Relaxed surfaces of Zn2Sn2AsP3 (C2)

Miller indices refer to the conventional cell with roughly a = 12.9 Å, b = 5.7 Å, c = 5.7 Å, beta = 116.5°. A slab's termination, or an adsorbate's site, needn't be the most stable one. Unless it was free, the lattice is the bulk crystal's, which may come from another functional.

A (310) slab (4 As, 12 P, 8 Sn and 8 Zn atoms), relaxed in r2SCAN+rVV10 with the first 12 atoms held:
32
Lattice="5.688 0 0 -2.8457 10.24 0 0 0 26.6101" pbc="T T F"
P 2.728 8.244 11.179
Zn 1.476 10.227 11.507
P -0.002 1.842 12.038
Sn 4.283 3.903 12.381
P 0.11 5.888 12.759
Sn -1.444 7.837 13.158
As -0.003 9.971 13.452
Zn 1.363 1.626 13.956
P 2.728 3.53 14.335
Zn 1.476 5.513 14.663
P 2.841 7.369 15.194
Sn 1.437 9.429 15.537
As 1.978 8.244 7.473
P 0.074 2.482 7.803
Zn 4.51 0.483 8.178
Zn -0.756 4.524 8.582
P 0.345 6.85 8.706
Sn -1.561 8.483 9.123
P 2.771 0.264 9.699
Sn 1.392 2.331 9.897
As 2.932 4.5 10.21
Zn 1.368 6.378 10.792
P 0.119 1.172 15.948
Sn 4.232 3.1 16.326
As -0.073 5.296 16.594
Zn -1.497 7.232 17.156
Zn 1.758 0.959 17.585
P -0.046 9.082 17.594
Sn 1.781 4.899 18.291
P 2.975 2.718 18.51
Sn 2.107 9.109 19.032
P 3.052 6.76 19.253

A (20-1) slab (6 As, 18 P, 12 Sn and 12 Zn atoms), relaxed in r2SCAN+rVV10 with the first 22 atoms held:
48
Lattice="6.9697 0 0 2.3525 10.3635 0 0 0 29.549" pbc="T T F"
P 4.045 3.296 11.621
P 8.706 8.478 11.621
Zn 2.924 1.295 12.23
Zn 7.585 6.477 12.23
P 0.655 1.649 12.793
P 5.316 6.831 12.793
Zn 4.063 4.908 13.357
Zn 8.724 10.089 13.357
P 4.134 0.23 13.965
P 1.825 5.412 13.965
Sn 7.603 3.306 14.688
Sn 5.294 8.487 14.688
As 5.191 3.993 15.338
As 2.882 9.175 15.338
Sn 4.089 1.74 15.988
Sn 1.78 6.922 15.988
P 1.725 2.263 16.711
P 6.387 7.444 16.711
Zn 0.604 0.262 17.319
Zn 5.265 5.443 17.319
P 5.305 0.616 17.883
P 2.997 5.797 17.883
P 7.48 8.177 7.407
P 3.337 2.548 7.668
Zn 2.488 7.332 7.892
Zn 1.706 1.259 8.608
Zn 6.565 6.411 8.578
P 6.302 1.395 8.739
P 4.223 6.366 8.932
Sn 3.027 4.156 9.504
Sn 7.665 9.565 9.53
As 7.596 4.977 10.226
As 5.208 10.185 10.231
Sn 6.383 2.746 10.87
Sn 4.091 7.964 10.938
Zn 1.747 3.904 18.403
Zn 6.314 9.058 18.477
P 6.555 4.483 19.036
P 4.096 9.558 19.194
Sn 5.415 2.381 19.691
Sn 2.898 7.307 19.881
As 3.068 3.339 20.422
As 7.33 7.872 20.426
Sn 1.938 0.802 21.352
Zn 7.909 9.885 21.443
P 3.624 5.349 21.535
Sn 6.365 5.431 21.454
P 6.456 1.534 21.85

A (20-1) slab (6 As, 18 P, 12 Sn and 12 Zn atoms), relaxed in r2SCAN+rVV10:
48
Lattice="5.6728 0 0 0 12.7329 0 0 0 29.549" pbc="T T F"
As 2.437 1.058 7.291
Sn 0.442 3.355 7.446
P 1.325 9.061 8.117
Sn 2.495 11.275 8.274
P 4.013 2.198 8.587
Zn 2.436 7.295 9.221
P 1.461 5.036 9.413
Zn 5.558 0.717 9.505
P 4.49 11.412 9.788
Zn 0.061 9.413 10.105
Zn 2.813 3.291 10.311
P 4.278 7.621 10.716
P 1.49 1.408 11.017
Sn 0.077 5.664 11.433
Sn 2.928 12.145 11.681
As 1.296 10.169 12.154
As 4.126 3.844 12.292
Sn 2.921 8.242 12.784
Sn 0.051 1.929 13.001
P 1.44 6.315 13.499
P 4.311 12.693 13.7
Zn 0.008 10.809 14.141
Zn 2.828 4.545 14.267
P 4.436 8.875 14.688
P 1.6 2.606 14.861
Zn 5.664 6.936 15.282
Zn 2.844 0.672 15.408
P 1.475 11.521 15.849
P 4.276 5.165 16.05
Sn 2.887 9.552 16.548
Sn 0.085 3.239 16.765
As 1.289 7.637 17.257
As 4.132 1.312 17.395
Sn 0.092 12.069 17.868
Sn 2.913 5.817 18.116
P 4.326 10.073 18.532
P 1.441 3.86 18.833
Zn 5.65 8.19 19.238
Zn 2.897 2.068 19.445
P 1.653 0.069 19.761
Zn 2.722 10.764 20.044
P 4.297 6.445 20.136
Zn 5.272 4.186 20.328
P 1.177 9.283 20.962
Sn 5.331 0.206 21.275
P 4.161 2.42 21.432
Sn 3.278 8.126 22.103
As 5.273 10.423 22.258

A (11-1) slab (5 As, 15 P, 10 Sn and 10 Zn atoms), relaxed in r2SCAN+rVV10 with the first 16 atoms held:
40
Lattice="6.9711 0 0 -2.341 6.5648 0 0 0 32.5556" pbc="T T F"
P -0.537 4.185 13.206
Zn -0.544 6.558 13.213
Sn 4.074 3.296 13.314
P 4.029 0.771 13.366
As 0.516 0.734 15.173
Sn 0.589 3.321 15.296
Zn 2.811 6.546 15.301
P 2.951 4.187 15.383
P 4.112 0.895 17.223
Zn 4.105 3.268 17.23
Sn 1.752 0.005 17.331
P -0.634 4.045 17.382
As 2.824 4.008 19.19
Sn 5.238 0.031 19.313
Zn 0.489 3.255 19.318
P 0.629 0.897 19.399
As 0.667 0.686 7
P 3.092 4.112 7.003
Sn 0.979 3.163 7.687
Zn 3.146 6.296 7.74
Zn 4.056 3.295 9.041
P 4.133 0.916 9.209
Sn -0.561 6.554 9.258
P -0.667 4.031 9.353
As 2.863 4.021 11.125
Sn 5.264 0.049 11.3
P 0.664 0.897 11.348
Zn 0.52 3.26 11.307
P -0.528 4.159 21.237
Zn -0.55 6.53 21.233
Sn 4.076 3.289 21.34
P 4.027 0.757 21.415
As 0.459 0.697 23.208
Sn 0.604 3.28 23.34
P 2.954 4.181 23.421
Zn 2.73 6.554 23.444
Zn 4.362 3.013 24.878
Sn -0.21 6.393 24.958
P -0.515 3.968 25.485
P 4.273 0.792 25.556

A (11-1) slab (5 As, 15 P, 10 Sn and 10 Zn atoms), relaxed in r2SCAN+rVV10 with the first 16 atoms held:
40
Lattice="6.9711 0 0 -2.341 6.5648 0 0 0 32.5232" pbc="T T F"
As 0.516 0.734 13.124
Sn 0.589 3.321 13.246
P 2.951 4.187 13.333
Zn 2.811 6.546 13.252
P 4.112 0.895 15.173
Zn 4.105 3.268 15.18
Sn 1.752 0.005 15.281
P -0.634 4.045 15.333
As 2.824 4.008 17.14
Sn 5.238 0.031 17.263
P 0.629 0.897 17.35
Zn 0.489 3.255 17.268
P -0.551 4.169 19.19
Zn -0.558 6.542 19.197
P 4.015 0.754 19.349
Sn 4.06 3.279 19.298
P -0.448 3.957 6.99
P 4.224 0.799 7.067
Zn 4.482 3.083 7.615
Sn -0.304 6.29 7.641
Zn 0.452 3.334 9.128
As 2.829 4 9.115
Sn 5.276 0.021 9.221
P 0.64 0.96 9.299
P -0.535 4.176 11.14
Zn -0.534 6.562 11.175
P 4.045 0.755 11.317
Sn 4.073 3.28 11.277
As 0.534 0.697 21.171
Sn 0.576 3.287 21.261
Zn 2.821 6.528 21.262
P 2.942 4.157 21.392
P 4.114 0.923 23.198
P -0.653 4.01 23.345
Sn -0.555 6.531 23.348
Zn 4.027 3.316 23.367
Zn 0.876 3.054 24.817
Sn 3.171 6.262 24.867
P 0.702 0.79 25.462
As 3.002 3.87 25.599
